Relaxed structures: P21/m V2O5(001) on Pnma CaSc2O4(100)

3 cells of V2O5(001) on 2 of CaSc2O4(100), with [100] along [010]; the film is strained by +4.3% and +0.5% in the plane and −2.2% along its normal. The learned potential PET-MAD placed the film on the substrate, for up to three pairs of terminations. DFT then relaxed up to 6 Å on each side of the interface, with the rest of the substrate held and the rest of the film rigid, and the same atoms of each slab alone.

The strained slab of P21/m V2O5(001) alone (90 O and 36 V atoms), relaxed in r2SCAN+rVV10:
126
Lattice="6.2789 0 0 0 11.1033 0 0 0 33.6" pbc="T T F"
O 2.327 0.114 6.554
O 2.327 3.815 6.554
O 2.327 7.516 6.554
O 4.565 0.158 7.923
O 4.565 3.859 7.923
O 4.565 7.56 7.923
V 2.736 0.124 8.056
V 2.736 3.825 8.056
V 2.735 7.526 8.056
O 2.722 1.994 8.617
O 2.722 5.695 8.617
O 2.722 9.396 8.617
O 0.824 0.124 8.775
O 0.824 3.825 8.775
O 0.824 7.526 8.775
V 5.574 0.063 9.339
V 5.574 3.764 9.339
V 5.574 7.465 9.339
O 5.281 2.008 9.718
O 5.281 5.71 9.718
O 5.281 9.411 9.718
O 3.369 0.144 10.232
O 3.369 3.845 10.232
O 3.369 7.546 10.232
V 3.068 1.894 10.608
V 3.068 5.595 10.608
V 3.067 9.296 10.608
O 1.538 1.961 11.161
O 1.538 5.662 11.162
O 1.538 9.363 11.161
O 5.925 0.161 11.331
O 5.925 3.862 11.331
O 5.925 7.563 11.331
V 5.907 2.071 11.889
V 5.907 5.772 11.889
V 5.907 9.473 11.889
O 4.087 1.998 12.024
O 4.087 5.699 12.024
O 4.087 9.4 12.024
O 2.336 0.041 13.35
O 2.336 3.742 13.35
O 2.336 7.443 13.35
O 0.023 2.094 13.4
O 0.023 5.795 13.4
O 0.023 9.496 13.4
O 4.519 0.162 14.748
O 4.519 3.863 14.748
O 4.519 7.564 14.748
V 2.709 0.084 14.882
V 2.709 3.785 14.882
V 2.709 7.486 14.882
O 2.688 2 15.453
O 2.688 5.701 15.453
O 2.688 9.402 15.453
O 0.787 0.214 15.575
O 0.787 3.915 15.575
O 0.787 7.616 15.575
V 5.557 0.052 16.166
V 5.557 3.753 16.166
V 5.557 7.454 16.166
O 5.274 1.997 16.539
O 5.274 5.698 16.539
O 5.274 9.399 16.539
O 3.334 0.136 17.048
O 3.334 3.837 17.048
O 3.334 7.538 17.048
V 3.046 2.087 17.424
V 3.046 5.788 17.424
V 3.046 9.489 17.424
O 1.54 1.915 18.018
O 1.54 5.617 18.018
O 1.54 9.318 18.018
O 5.918 0.131 18.138
O 5.918 3.832 18.138
O 5.918 7.533 18.138
V 5.893 2.05 18.709
V 5.893 5.751 18.709
V 5.893 9.452 18.709
O 4.082 1.972 18.843
O 4.082 5.673 18.843
O 4.082 9.374 18.843
O 2.298 0.041 20.19
O 6.264 2.094 20.24
O 2.298 3.742 20.19
O 6.264 5.795 20.24
O 2.298 7.443 20.19
O 6.264 9.496 20.24
O 4.482 0.162 21.588
O 4.482 3.863 21.588
O 4.482 7.564 21.588
V 2.678 0.068 21.709
V 2.678 3.769 21.709
V 2.678 7.47 21.709
O 2.649 1.981 22.274
O 2.649 5.682 22.274
O 2.649 9.383 22.274
O 0.766 0.138 22.446
O 0.766 3.839 22.446
O 0.766 7.54 22.446
V 5.52 0.072 22.999
V 5.52 3.773 22.999
V 5.52 7.475 22.999
O 5.227 2.019 23.349
O 5.227 5.72 23.349
O 5.227 9.421 23.349
O 3.271 0.13 23.901
O 3.271 3.831 23.901
O 3.271 7.532 23.901
V 2.984 2.069 24.264
V 2.984 5.77 24.264
V 2.984 9.471 24.264
O 1.464 2.011 24.84
O 1.464 5.712 24.84
O 1.464 9.414 24.84
O 5.851 0.169 24.981
O 5.851 3.87 24.981
O 5.851 7.571 24.981
V 5.832 2.09 25.552
V 5.832 5.791 25.552
V 5.832 9.492 25.552
O 4.011 1.987 25.671
O 4.011 5.688 25.671
O 4.011 9.389 25.671
O 6.221 2.117 27.058
O 6.221 5.818 27.058
O 6.221 9.519 27.058
